Relaxed structures: Im-3m Ir3Ge7(110) on Im-3m W(110)

1 cell of Ir3Ge7(110) on 8 of W(110), with [1-11] along [1-12]; the film is strained by +3.0% and +3.0% in the plane and −1.8% along its normal. The learned potential PET-MAD placed the film on the substrate, for up to three pairs of terminations. DFT then relaxed up to 6 Å on each side of the interface, with the rest of the substrate held and the rest of the film rigid, and the same atoms of each slab alone.

The interface (28 Ge, 12 Ir and 48 W atoms), relaxed in r2SCAN+rVV10:
88
Lattice="0 7.7376 0 -7.295 -2.5792 0 0 0 38.4" pbc="T T F"
W -6.382 -1.287 7.125
W -3.647 -1.287 7.125
W -7.294 1.292 7.125
W -4.559 1.292 7.125
W -1.823 1.292 7.125
W -5.47 3.872 7.125
W -2.735 3.872 7.125
W -0.911 6.451 7.125
W -7.294 -2.578 9.276
W -5.47 0.001 9.276
W -2.734 0.001 9.276
W -6.382 2.581 9.276
W -3.646 2.58 9.276
W -0.911 2.58 9.276
W -4.558 5.16 9.276
W -1.823 5.16 9.276
W -6.383 -1.29 11.504
W -3.647 -1.29 11.504
W -4.559 1.29 11.504
W -1.824 1.29 11.504
W -5.471 3.869 11.504
W -2.736 3.869 11.504
W 0 3.869 11.504
W -0.912 6.448 11.504
W -5.469 -0.001 13.739
W -2.733 -0.002 13.745
W -0.008 -0.004 13.74
W -6.387 2.579 13.745
W -3.644 2.578 13.741
W -0.914 2.578 13.738
W -4.561 5.158 13.738
W -1.829 5.16 13.741
W -0.002 3.879 15.95
W -6.39 -1.3 15.96
W -4.545 1.297 15.979
W -1.826 1.295 15.998
W -5.477 3.859 15.952
W -2.734 3.876 15.981
W -3.643 6.442 15.984
W -0.925 6.441 16.015
W -5.46 0.018 18.131
W -0.901 2.636 18.133
W -4.561 5.118 18.123
W -2.752 -0.011 18.227
W -6.381 2.562 18.208
W -3.642 2.597 18.229
W -0.028 7.684 18.198
W -1.832 5.149 18.297
Ge -6.589 -1.115 20.098
Ge -5.372 3.846 20.334
Ir -4.153 -1.44 20.438
Ge -4.198 1.087 20.41
Ir -1.734 1.655 20.413
Ge -0.278 4.33 20.537
Ge -1.694 6.854 20.533
Ir -5.541 2.035 22.319
Ge -2.982 2.729 22.358
Ge -5.442 -0.556 22.521
Ge -3.047 5.314 22.451
Ge -0.591 0.928 22.562
Ir -0.628 6.125 22.616
Ge -0.35 4.028 23.902
Ge -5.786 4.107 23.853
Ge -4.271 1.115 24.407
Ge -1.901 -0.665 24.509
Ir -1.847 1.925 24.51
Ir -4.282 6.201 24.517
Ge -6.711 -1.105 25.458
Ge -3.064 4.053 25.451
Ir -0.635 3.605 26.397
Ir -5.484 4.515 26.398
Ge -5.523 1.899 26.469
Ge -0.597 6.22 26.461
Ge -3.995 -1.099 26.998
Ge -2.124 1.482 26.997
Ir -1.895 -0.635 28.428
Ir -4.227 1.026 28.436
Ge -4.199 3.561 28.377
Ge -1.894 4.565 28.382
Ge -6.724 0.172 28.517
Ge -6.688 5.352 28.52
Ge -4.019 -1.121 29.923
Ge -2.084 1.498 29.955
Ir -0.846 3.693 30.353
Ir -5.245 4.438 30.352
Ge -5.692 1.884 30.469
Ge -0.443 6.28 30.523
Ge -3.047 4.068 31.288

The strained slab of Im-3m Ir3Ge7(110) alone (28 Ge and 12 Ir atoms), relaxed in r2SCAN+rVV10:
40
Lattice="0 7.7376 0 -7.295 -2.5792 0 0 0 25.6" pbc="T T F"
Ge -6.641 -1.217 7.002
Ir -4.388 -1.291 7.807
Ge -1.911 -0.638 7.768
Ge -4.08 1.158 7.775
Ge -6.23 3.587 7.764
Ir -1.569 1.887 7.857
Ge -0.373 4.119 8.135
Ge -3.077 2.814 9.677
Ge -3.111 5.401 9.669
Ge -5.538 -0.569 9.789
Ir -5.572 1.956 9.784
Ir -0.628 6.155 9.843
Ge -0.578 0.95 9.851
Ge -5.787 4.081 11.142
Ge -0.382 4.066 11.193
Ge -4.28 1.072 11.748
Ge -1.933 -0.652 11.764
Ir -1.877 1.948 11.794
Ir -4.321 6.2 11.81
Ge -6.748 -1.091 12.748
Ge -3.101 4.066 12.741
Ir -0.672 3.618 13.687
Ir -5.521 4.528 13.688
Ge -5.56 1.912 13.759
Ge -0.634 6.234 13.751
Ge -4.032 -1.086 14.288
Ge -2.161 1.495 14.287
Ir -1.932 -0.622 15.718
Ir -4.264 1.039 15.726
Ge -4.237 3.574 15.667
Ge -1.931 4.579 15.672
Ge -6.725 -2.372 15.81
Ge -6.761 0.186 15.807
Ge -4.056 -1.107 17.213
Ge -2.121 1.511 17.245
Ir -0.883 3.707 17.643
Ir -5.282 4.451 17.642
Ge -5.729 1.898 17.759
Ge -0.48 6.294 17.812
Ge -3.084 4.082 18.578

The interface (28 Ge, 12 Ir and 48 W atoms), relaxed in r2SCAN+rVV10:
88
Lattice="0 7.7376 0 -7.295 -2.5792 0 0 0 38.4" pbc="T T F"
W -6.382 -1.287 6.824
W -3.647 -1.287 6.824
W -7.294 1.292 6.824
W -4.559 1.292 6.824
W -1.823 1.292 6.824
W -5.47 3.872 6.824
W -2.735 3.872 6.824
W -0.911 6.451 6.824
W -7.294 -2.578 8.975
W -5.47 0.001 8.975
W -2.734 0.001 8.975
W -6.382 2.581 8.975
W -3.646 2.58 8.975
W -0.911 2.58 8.975
W -4.558 5.16 8.975
W -1.823 5.16 8.975
W -6.383 -1.29 11.203
W -3.647 -1.29 11.203
W -4.559 1.29 11.203
W -1.824 1.29 11.203
W -5.471 3.869 11.203
W -2.736 3.869 11.203
W 0 3.869 11.203
W -0.912 6.448 11.203
W -5.469 0.002 13.448
W -2.736 0 13.437
W 0.001 0 13.434
W -6.382 2.579 13.437
W -0.912 2.579 13.437
W -4.558 5.158 13.437
W -1.825 5.156 13.448
W -3.647 2.579 13.453
W -6.366 -1.267 15.666
W -3.646 -1.289 15.687
W -7.294 1.29 15.687
W -4.551 1.3 15.687
W -1.813 1.283 15.678
W -5.479 3.875 15.677
W -2.742 3.858 15.686
W -0.926 6.426 15.666
W -7.294 5.158 17.815
W -2.752 -0.011 17.884
W -6.387 2.558 17.884
W -3.646 2.58 17.877
W -0.905 2.601 17.884
W -4.538 5.172 17.884
W -5.42 0.071 17.969
W -1.872 5.088 17.968
Ir -6.426 -1.357 19.932
Ge -1.664 1.179 19.923
Ge -5.621 3.978 19.923
Ir -0.864 6.509 19.934
Ge -3.646 -1.283 20.205
Ge -7.279 1.286 20.205
Ir -5.02 0.626 21.734
Ir -2.268 4.517 21.739
Ge -2.604 1.839 21.991
Ge -4.686 3.304 21.989
Ge -6.426 -1.363 22.347
Ge -0.856 6.511 22.346
Ge -3.678 -0.049 23.753
Ir -1.187 0.837 23.816
Ge -6.097 1.662 23.759
Ge -1.181 3.484 23.754
Ir -6.099 4.309 23.817
Ge -3.608 5.196 23.752
Ge -6.376 -1.287 25.268
Ge -0.904 6.448 25.268
Ir -4.861 0.833 25.826
Ge -2.436 1.728 25.779
Ge -4.846 3.426 25.782
Ir -2.415 4.317 25.82
Ge 0 3.856 26.925
Ge -3.649 6.442 26.91
Ir -6.074 -0.859 27.694
Ge -1.163 0.834 27.761
Ge -6.113 4.332 27.761
Ir -1.218 6.016 27.752
Ge -2.724 3.877 28.344
Ge -4.588 1.235 28.354
Ir -2.463 1.74 29.648
Ir -4.823 3.413 29.646
Ge -2.617 -0.761 29.745
Ge -7.124 2.431 29.74
Ge -0.044 2.339 29.96
Ge -5.062 5.892 29.951
Ge -2.646 3.989 31.198
Ge -4.188 1.808 31.557

The strained slab of Im-3m Ir3Ge7(110) alone (28 Ge and 12 Ir atoms), relaxed in r2SCAN+rVV10:
40
Lattice="0 7.7376 0 -7.295 -2.5792 0 0 0 25.6" pbc="T T F"
Ge -1.08 0.76 6.927
Ge -6.189 4.372 6.917
Ir -6.134 -0.968 7.216
Ir -1.136 6.101 7.235
Ge -3.636 -1.274 7.699
Ge -7.255 1.287 7.7
Ge -2.525 1.792 8.817
Ge -4.739 3.356 8.816
Ir -4.892 0.791 8.913
Ir -2.373 4.352 8.934
Ge -6.357 -1.281 9.529
Ge -0.909 6.421 9.543
Ge -3.599 0 10.884
Ir -1.16 0.825 10.893
Ge -6.063 1.746 10.889
Ge -1.194 3.401 10.895
Ir -6.106 4.32 10.895
Ge -3.667 5.145 10.892
Ge -6.367 -1.289 12.386
Ge -0.895 6.446 12.386
Ir -4.852 0.831 12.944
Ge -2.427 1.726 12.897
Ge -4.837 3.424 12.901
Ir -2.406 4.315 12.939
Ge -7.286 1.274 14.043
Ge -3.64 6.44 14.028
Ir -6.065 -0.861 14.812
Ge -1.154 0.832 14.879
Ge -6.104 4.33 14.879
Ir -1.209 6.014 14.87
Ge -4.579 1.233 15.472
Ge -2.714 3.875 15.462
Ir -2.454 1.738 16.766
Ir -4.814 3.411 16.764
Ge -2.608 -0.763 16.863
Ge -7.115 2.429 16.858
Ge -0.035 2.337 17.078
Ge -5.053 5.89 17.07
Ge -2.637 3.987 18.316
Ge -4.179 1.806 18.675

The interface (28 Ge, 12 Ir and 48 W atoms), relaxed in r2SCAN+rVV10:
88
Lattice="0 7.7376 0 -7.295 -2.5792 0 0 0 38.4" pbc="T T F"
W -6.382 -1.287 7.389
W -3.647 -1.287 7.389
W -7.294 1.292 7.389
W -4.559 1.292 7.389
W -1.823 1.292 7.389
W -5.47 3.872 7.389
W -2.735 3.872 7.389
W -0.911 6.451 7.389
W -7.294 -2.578 9.54
W -5.47 0.001 9.54
W -2.734 0.001 9.54
W -6.382 2.581 9.54
W -3.646 2.58 9.54
W -0.911 2.58 9.54
W -4.558 5.16 9.54
W -1.823 5.16 9.54
W -6.383 -1.29 11.768
W -3.647 -1.29 11.768
W -4.559 1.29 11.768
W -1.824 1.29 11.768
W -5.471 3.869 11.768
W -2.736 3.869 11.768
W 0 3.869 11.768
W -0.912 6.448 11.768
W -5.468 -0.003 14.004
W -2.739 -0.005 14.003
W -6.38 2.583 14.003
W -3.651 2.581 14.004
W -0.912 2.579 14.01
W -7.292 5.157 14.002
W -4.559 5.158 14.016
W -1.827 5.159 14.002
W -7.291 1.296 16.222
W -4.559 1.289 16.23
W -1.828 1.283 16.221
W -0.912 6.448 16.227
W -6.384 -1.292 16.262
W -5.458 3.887 16.265
W -2.735 3.87 16.262
W -3.661 6.429 16.265
W -5.468 0.002 18.442
W -0.007 -0.003 18.436
W -3.651 2.576 18.442
W -0.912 2.578 18.385
W -1.817 5.16 18.438
W -2.77 -0.044 18.482
W -6.349 2.622 18.482
W -4.559 5.158 18.531
Ge -7.225 1.243 20.413
Ge -1.894 1.333 20.415
Ir -6.584 -1.198 20.62
Ir -2.535 3.775 20.624
Ge -6.919 4.085 20.912
Ge -2.204 6.23 20.915
Ge -4.394 -0.017 20.955
Ge -4.725 2.594 20.954
Ge -1.217 1.392 22.749
Ge -0.597 3.774 22.748
Ge -5.739 -1.758 22.956
Ge -3.388 4.33 22.955
Ir -3.403 -0.93 23.116
Ir -5.726 3.5 23.115
Ge -4.563 1.286 23.923
Ge -0.918 6.449 23.934
Ir -2.155 0.803 24.992
Ir -6.976 1.776 24.996
Ge -6.976 -0.798 25.097
Ge -2.155 3.376 25.093
Ge -3.655 -1.291 25.55
Ge -5.476 3.865 25.554
Ir -5.729 -1.754 27.025
Ir -3.402 4.336 27.021
Ge -0.884 -0.01 27.078
Ge -5.761 0.832 27.079
Ge -3.359 1.748 27.079
Ge -0.95 5.156 27.078
Ge -3.646 -1.282 28.446
Ge -5.481 3.852 28.444
Ir -2.167 0.81 29.019
Ir -6.961 1.771 29.018
Ge -7.106 -0.784 29.153
Ge -2.024 3.362 29.17
Ge -4.561 1.291 30.283
Ge -0.916 6.449 30.28
Ir -3.41 -0.949 30.754
Ir -5.714 3.523 30.757
Ge -5.669 -1.802 30.997
Ge -3.455 4.373 31.03

The strained slab of Im-3m Ir3Ge7(110) alone (28 Ge and 12 Ir atoms), relaxed in r2SCAN+rVV10:
40
Lattice="0 7.7376 0 -7.295 -2.5792 0 0 0 25.6" pbc="T T F"
Ge -1.621 1.562 7.185
Ge -7.264 1.325 7.473
Ge -4.57 -0.282 8.514
Ge -2.38 5.907 8.514
Ir -7.023 -0.813 8.864
Ge -4.293 2.322 8.855
Ir -2.063 3.417 8.864
Ge -0.016 7.036 8.855
Ge -7.261 1.326 10.179
Ge -1.833 1.266 10.209
Ir -5.764 3.444 10.674
Ge -5.711 -1.736 10.756
Ir -3.331 -0.852 10.773
Ge -3.371 4.348 10.753
Ge -4.554 1.271 11.654
Ge -0.921 6.439 11.654
Ir -6.952 1.764 12.628
Ge -7.018 -0.841 12.726
Ir -2.138 0.835 12.664
Ge -2.092 3.414 12.723
Ge -5.47 3.858 13.216
Ge -3.649 6.44 13.211
Ir -5.723 -1.761 14.687
Ge -0.878 -0.017 14.74
Ge -5.755 0.825 14.741
Ge -3.352 1.741 14.741
Ir -3.395 4.329 14.683
Ge -0.944 5.15 14.74
Ge -5.475 3.845 16.105
Ge -3.64 6.449 16.108
Ir -2.161 0.803 16.681
Ir -6.955 1.765 16.68
Ge -7.099 -0.791 16.815
Ge -2.018 3.355 16.832
Ge -4.555 1.285 17.944
Ge -0.909 6.442 17.941
Ir -3.403 -0.955 18.416
Ir -5.707 3.517 18.419
Ge -5.662 -1.809 18.659
Ge -3.449 4.367 18.692
